Relaxed structures: F-43m NiMnSb(111) on R-3m Bi2Se3(0001)

1 cell of NiMnSb(111) on 1 of Bi2Se3(0001), with [1-10] along [1-210]; the film is strained by +0.0% and +0.0% in the plane and +0.0% along its normal. The learned potential PET-MAD placed the film on the substrate, for up to three pairs of terminations. DFT then relaxed up to 6 Å on each side of the interface, with the rest of the substrate held and the rest of the film rigid, and the same atoms of each slab alone.

The interface (6 Bi, 4 Mn, 4 Ni, 4 Sb and 9 Se atoms), relaxed in r2SCAN+rVV10:
27
Lattice="4.1476 0 0 -2.0738 3.5919 0 0 0 53.76" pbc="T T F"
Se 0.008 0.007 6.579
Bi 2.08 1.204 8.118
Se 0.005 2.398 10.054
Bi 0 0 11.973
Se 2.074 1.197 13.532
Se 0 2.395 16.279
Bi 0 0 17.837
Se 2.074 1.197 19.773
Bi 0 2.395 21.708
Se 0 0 23.267
Se 2.074 1.197 26.014
Bi 0 2.395 27.573
Se 2.03 3.565 29.522
Bi 2.992 1.722 31.549
Se 0.015 0.004 33.845
Mn 2.001 1.15 35.096
Ni 1.991 3.541 36.191
Sb -0.08 2.345 37.031
Mn 1.998 3.544 38.704
Ni -0.075 2.346 39.563
Sb 1.999 1.149 40.397
Mn -0.075 2.346 42.091
Ni 1.999 1.149 42.938
Sb 1.999 3.543 43.785
Mn 1.999 1.149 45.478
Ni 1.999 3.543 46.325
Sb -0.075 2.346 47.172

The strained slab of F-43m NiMnSb(111) alone (4 Mn, 4 Ni and 4 Sb atoms), relaxed in r2SCAN+rVV10:
12
Lattice="4.1476 0 0 -2.0738 3.5919 0 0 0 25.6" pbc="T T F"
Mn 1.998 1.147 6.961
Ni 1.998 3.541 7.754
Sb -0.078 2.345 8.521
Mn 1.999 3.54 10.256
Ni -0.076 2.344 11.088
Sb 1.996 1.147 11.953
Mn -0.078 2.345 13.647
Ni 1.996 1.147 14.494
Sb 1.996 3.542 15.341
Mn 1.996 1.147 17.035
Ni 1.996 3.542 17.881
Sb -0.078 2.345 18.729
